Relaxed structures: PbZr0.25Ti0.75O3/CaSnO3 on Ba0.5Pb0.5TiO3(001)

Each layer is strained to the substrate's lattice, and an alloy is one ordered cell. In a superlattice, the layers' middles were held while the interfaces relaxed.

Bulk CaSnO3, strained in its (001) plane, started from a⁻a⁻c⁻ tilts (CaSnO3), relaxed in r2SCAN:
{"group": "C2/c", "cell": {"a": 9.712, "b": 5.606, "c": 5.606, "beta": 125.24}, "sites": [["Ca", "4e", 0, 0.2286, 0.75], ["O", "4e", 0, 0.3589, 0.25], ["O", "8f", 0.188, 0.0002, 0.1878], ["Sn", "4d", 0.25, 0.25, 0.5]]}

A superlattice of the two layers (11 Ca, 72 O, 13 Pb, 11 Sn, 10 Ti and 3 Zr atoms), relaxed in r2SCAN:
120
Lattice="5.606 0 0 0 5.606 0 -0.0195 -0.0787 47.8112" pbc="T T T"
Sn 0.015 5.584 0.024
Ti 2.765 2.759 0.062
O 4.002 1.296 0.326
O 4.36 4.024 0.34
Ca 5.565 2.582 1.897
O 2.326 2.959 1.932
Ca 2.853 5.348 1.895
O 0.536 0.204 1.988
O 3.905 1.114 3.507
O 4.497 3.924 3.5
Sn 5.593 0.009 3.946
Sn 2.817 2.803 3.938
O 1.68 4.47 4.341
O 1.126 1.675 4.361
Ca 2.732 0.269 5.9
O 3.383 2.594 5.913
Ca 0.071 3.074 5.908
O 5.029 5.395 5.914
O 1.12 1.674 7.465
O 1.683 4.477 7.465
Sn 0 0 7.889
Sn 2.803 2.803 7.889
O 3.923 1.129 8.312
O 4.486 3.932 8.312
O 0.575 0.21 9.861
Ca 5.543 2.533 9.861
O 2.228 3.013 9.861
Ca 2.866 5.336 9.861
O 3.923 1.129 11.41
O 4.486 3.932 11.41
Sn 0 0 11.833
Sn 2.803 2.803 11.833
O 1.12 1.674 12.256
O 1.683 4.477 12.256
Ca 2.74 0.27 13.805
O 3.378 2.593 13.805
Ca 0.063 3.073 13.805
O 5.031 5.396 13.805
O 1.121 1.667 15.333
O 1.683 4.475 15.355
Sn -0.004 0.002 15.765
Sn 2.801 2.795 15.768
O 3.92 1.122 16.193
O 4.484 3.931 16.197
O 0.569 0.218 17.727
O 2.225 2.984 17.727
Ca 2.857 5.313 17.73
Ca 5.537 2.546 17.757
O 3.915 1.133 19.296
O 4.433 3.949 19.292
Sn -0.007 -0.009 19.678
Sn 2.775 2.775 19.705
O 1.638 4.439 20.025
O 1.053 1.712 20.104
Pb 2.773 0.129 21.75
O 3.256 2.762 21.737
O 5.244 5.414 21.686
Ca 0.051 3.027 21.789
O 1.236 1.64 23.421
O 1.58 4.267 23.502
Zr 0.003 0.073 23.714
Ti 2.858 2.861 23.664
O 3.937 1.222 23.908
O 4.368 3.93 23.882
Pb 2.838 0.211 25.827
O 2.608 2.698 25.753
Pb 0.023 2.973 25.797
O 0.154 5.464 25.793
O 4.191 1.297 27.611
O 4.198 4.095 27.645
Ti 0.017 0.098 27.728
Ti 2.779 2.911 27.707
O 1.409 1.298 27.814
O 1.373 4.099 27.84
Pb 2.83 0.157 29.69
O 2.932 2.651 29.724
Pb 5.54 2.922 29.69
O 5.449 5.511 29.658
O 1.684 4.367 31.628
Zr -0.008 -0.03 31.739
O 1.197 1.664 31.716
Ti 2.795 2.773 31.739
O 3.907 1.178 31.85
O 4.394 3.881 31.762
Pb 0.021 2.773 33.808
O 2.689 2.849 33.767
O 0.095 5.489 33.82
Pb 2.786 5.539 33.821
O 4.239 1.408 35.644
O 4.143 4.21 35.741
Ti -0.011 -0.042 35.757
O 1.442 1.311 35.773
Ti 2.792 2.761 35.757
O 1.346 4.114 35.87
Pb 2.799 -0.018 37.693
O 5.49 0.032 37.693
O 2.896 2.672 37.746
Pb 5.564 2.748 37.706
O 1.179 1.662 39.721
O 1.666 4.36 39.673
Ti 2.794 2.708 39.774
O 4.341 3.913 39.83
Zr -0.011 5.525 39.783
O 3.919 1.197 39.872
O 2.627 2.862 41.812
Pb 2.772 5.315 41.837
O 0.14 0.043 41.882
Pb 0.088 2.579 41.85
O 4.201 1.422 43.708
O 4.189 4.225 43.714
Ti 2.826 2.617 43.84
Ti 5.577 5.437 43.824
O 1.366 1.461 43.918
O 1.401 4.254 43.928
Pb 0.002 2.59 45.74
O 5.397 0.064 45.788
O 2.982 2.832 45.8
Pb 2.768 5.336 45.751
O 1.203 1.607 47.628
O 1.661 4.351 47.627
